Relaxed structures: CsKSiH6

Films of CsKSiH6 with (110) faces were cut to different thicknesses. Each has the bulk's composition, and bare surfaces. The in-plane lattice was held at the bulk's, and all atoms relaxed.

The (110) surface of CsKSiH6 (F-43m), 5.7 Å film, relaxed in HSE06:
18
Lattice="8.2551 0 0 0 5.8372 0 0 0 18.1501" pbc="T T F"
H 6.391 1.157 6.716
H 6.391 4.68 6.716
Cs 4.146 2.919 7.314
H 4.643 0 7.607
Si 6.249 0 7.793
H 7.819 0 8.055
K 7.945 2.919 8.058
H 6.069 1.136 8.966
H 6.069 4.701 8.966
H 1.941 1.782 9.184
H 1.941 4.055 9.184
K 3.817 0 10.092
H 3.691 2.919 10.095
Si 2.121 2.919 10.357
H 0.515 2.919 10.543
Cs 0.019 0 10.836
H 2.264 1.762 11.434
H 2.264 4.075 11.434

The (110) surface of CsKSiH6 (F-43m), 5.7 Å film, relaxed in PBEsol:
18
Lattice="8.0894 0 0 0 5.7201 0 0 0 18.1501" pbc="T T F"
H 6.258 1.168 6.704
H 6.258 4.552 6.704
Cs 4.054 2.86 7.366
H 4.505 0 7.613
Si 6.122 0 7.783
H 7.706 0 8.044
K 7.807 2.86 8.052
H 5.947 1.145 8.967
H 5.947 4.575 8.967
H 1.902 1.715 9.183
H 1.902 4.005 9.183
K 3.762 0 10.098
H 3.662 2.86 10.106
Si 2.077 2.86 10.367
H 0.46 2.86 10.537
Cs 0.009 0 10.784
H 2.213 1.692 11.446
H 2.213 4.028 11.446

The (110) surface of CsKSiH6 (F-43m), 5.7 Å film, relaxed in r2SCAN:
18
Lattice="8.2258 0 0 0 5.8165 0 0 0 18.1501" pbc="T T F"
H 6.374 1.157 6.708
H 6.374 4.66 6.708
Cs 4.113 2.908 7.303
H 4.624 0 7.597
Si 6.229 0 7.781
H 7.798 0 8.048
K 7.918 2.908 8.065
H 6.047 1.136 8.953
H 6.047 4.68 8.953
H 1.934 1.772 9.197
H 1.934 4.045 9.197
K 3.805 0 10.085
H 3.685 2.908 10.102
Si 2.117 2.908 10.369
H 0.511 2.908 10.553
Cs 0 0 10.848
H 2.261 1.752 11.442
H 2.261 4.065 11.442

The (110) surface of CsKSiH6 (F-43m), 8.6 Å film, relaxed in HSE06:
27
Lattice="8.2551 0 0 0 5.8372 0 0 0 21.0101" pbc="T T F"
H 6.243 1.162 6.552
H 6.243 4.675 6.552
Cs 4.123 2.919 7.475
H 4.6 0 7.647
Si 6.21 0 7.627
H 7.813 0 7.715
K 7.92 2.919 7.901
H 6.169 1.138 8.811
H 6.169 4.699 8.811
H 2.099 1.786 9.363
H 2.099 4.051 9.363
Cs 0.058 0 10.505
K 4.254 0 10.505
H 0.494 2.919 10.505
Si 2.116 2.919 10.505
H 3.716 2.919 10.505
H 2.099 1.786 11.647
H 2.099 4.051 11.647
H 6.169 1.138 12.199
H 6.169 4.699 12.199
K 7.92 2.919 13.109
H 7.813 0 13.295
H 4.6 0 13.363
Si 6.21 0 13.383
Cs 4.123 2.919 13.535
H 6.243 1.162 14.458
H 6.243 4.675 14.458

The (110) surface of CsKSiH6 (F-43m), 8.6 Å film, relaxed in PBEsol:
27
Lattice="8.0894 0 0 0 5.7201 0 0 0 21.0101" pbc="T T F"
H 6.119 1.173 6.584
H 6.119 4.547 6.584
Cs 4.043 2.86 7.543
H 4.465 0 7.685
Si 6.086 0 7.661
H 7.701 0 7.756
K 7.797 2.86 7.931
H 6.043 1.146 8.856
H 6.043 4.574 8.856
H 2.051 1.719 9.356
H 2.051 4.001 9.356
Cs 0.037 0 10.505
K 4.152 0 10.505
H 0.437 2.86 10.505
Si 2.067 2.86 10.505
H 3.681 2.86 10.505
H 2.051 1.719 11.654
H 2.051 4.001 11.654
H 6.043 1.146 12.154
H 6.043 4.574 12.154
K 7.797 2.86 13.079
H 4.465 0 13.325
Si 6.086 0 13.349
H 7.701 0 13.254
Cs 4.043 2.86 13.467
H 6.119 1.173 14.426
H 6.119 4.547 14.426

The (110) surface of CsKSiH6 (F-43m), 8.6 Å film, relaxed in r2SCAN:
27
Lattice="8.2258 0 0 0 5.8165 0 0 0 21.0101" pbc="T T F"
H 6.227 1.161 6.552
H 6.227 4.655 6.552
Cs 4.093 2.908 7.456
H 4.579 0 7.64
Si 6.187 0 7.625
H 7.791 0 7.718
K 7.901 2.908 7.917
H 6.141 1.137 8.807
H 6.141 4.679 8.807
H 2.096 1.776 9.365
H 2.096 4.041 9.365
Cs 0.049 0 10.505
K 4.225 0 10.505
H 0.494 2.908 10.505
Si 2.115 2.908 10.505
H 3.713 2.908 10.505
H 2.096 1.776 11.645
H 2.096 4.041 11.645
H 6.141 1.137 12.203
H 6.141 4.679 12.203
K 7.901 2.908 13.093
H 7.791 0 13.292
H 4.579 0 13.37
Si 6.187 0 13.385
Cs 4.093 2.908 13.555
H 6.227 1.161 14.458
H 6.227 4.655 14.458

The (110) surface of CsKSiH6 (F-43m), 11.4 Å film, relaxed in HSE06:
36
Lattice="8.2551 0 0 0 5.8372 0 0 0 23.8702" pbc="T T F"
H 6.288 1.159 6.572
H 6.288 4.678 6.572
Cs 4.113 2.919 7.319
H 4.6 0 7.595
Si 6.213 0 7.651
H 7.804 0 7.807
K 7.92 2.919 7.924
H 6.115 1.138 8.83
H 6.115 4.699 8.83
H 2.006 1.785 9.186
H 2.006 4.052 9.186
H 3.704 2.919 10.209
K 4.111 0 10.31
Si 2.104 2.919 10.329
H 0.499 2.919 10.463
Cs 0.027 0 10.611
H 2.191 1.78 11.453
H 2.191 4.058 11.453
H 6.318 1.139 12.417
H 6.318 4.698 12.417
Cs 4.155 2.919 13.259
H 4.627 0 13.408
Si 6.231 0 13.542
K 8.239 2.919 13.56
H 7.831 0 13.661
H 6.134 1.134 14.684
H 6.134 4.704 14.684
H 1.988 1.78 15.04
H 1.988 4.057 15.04
K 3.793 0 15.946
H 3.676 2.919 16.064
Si 2.086 2.919 16.219
H 0.472 2.919 16.276
Cs 8.24 0 16.551
H 2.161 1.759 17.298
H 2.161 4.078 17.298

The (110) surface of CsKSiH6 (F-43m), 11.4 Å film, relaxed in PBEsol:
36
Lattice="8.0894 0 0 0 5.7201 0 0 0 23.8702" pbc="T T F"
H 6.159 1.169 6.629
H 6.159 4.551 6.629
Cs 4.039 2.86 7.451
H 4.467 0 7.671
Si 6.089 0 7.711
H 7.693 0 7.864
K 7.771 2.86 7.985
H 5.997 1.146 8.901
H 5.997 4.574 8.901
H 1.969 1.718 9.247
H 1.969 4.002 9.247
H 3.667 2.86 10.294
K 4.063 0 10.402
Si 2.053 2.86 10.396
H 0.435 2.86 10.515
Cs 0.027 0 10.613
H 2.125 1.714 11.532
H 2.125 4.006 11.532
H 6.17 1.146 12.338
H 6.17 4.574 12.338
Cs 4.071 2.86 13.257
H 4.479 0 13.355
Si 6.098 0 13.474
K 0.018 2.86 13.468
H 7.712 0 13.576
H 6.013 1.142 14.624
H 6.013 4.579 14.624
H 1.952 1.714 14.969
H 1.952 4.006 14.969
K 3.726 0 15.885
H 3.648 2.86 16.006
H 0.422 2.86 16.199
Si 2.044 2.86 16.159
Cs 8.084 0 16.419
H 2.115 1.691 17.241
H 2.115 4.029 17.241

The (110) surface of CsKSiH6 (F-43m), 11.4 Å film, relaxed in r2SCAN:
36
Lattice="8.2258 0 0 0 5.8165 0 0 0 23.8702" pbc="T T F"
H 6.259 1.159 6.586
H 6.259 4.657 6.586
Cs 4.077 2.908 7.338
H 4.577 0 7.621
Si 6.188 0 7.662
H 7.781 0 7.806
K 7.891 2.908 7.946
H 6.099 1.138 8.841
H 6.099 4.678 8.841
H 2.004 1.775 9.223
H 2.004 4.041 9.223
H 3.695 2.908 10.252
K 4.133 0 10.378
Si 2.096 2.908 10.362
H 0.49 2.908 10.489
Cs 0.036 0 10.603
H 2.173 1.771 11.489
H 2.173 4.046 11.489
H 6.286 1.137 12.381
H 6.286 4.679 12.381
Cs 4.148 2.908 13.267
H 4.603 0 13.381
Si 6.208 0 13.508
K 0.02 2.908 13.492
H 7.808 0 13.618
H 6.116 1.133 14.647
H 6.116 4.683 14.647
H 1.986 1.77 15.029
H 1.986 4.047 15.029
K 3.778 0 15.924
H 3.668 2.908 16.064
H 0.464 2.908 16.249
Si 2.075 2.908 16.208
Cs 8.19 0 16.532
H 2.146 1.749 17.284
H 2.146 4.067 17.284
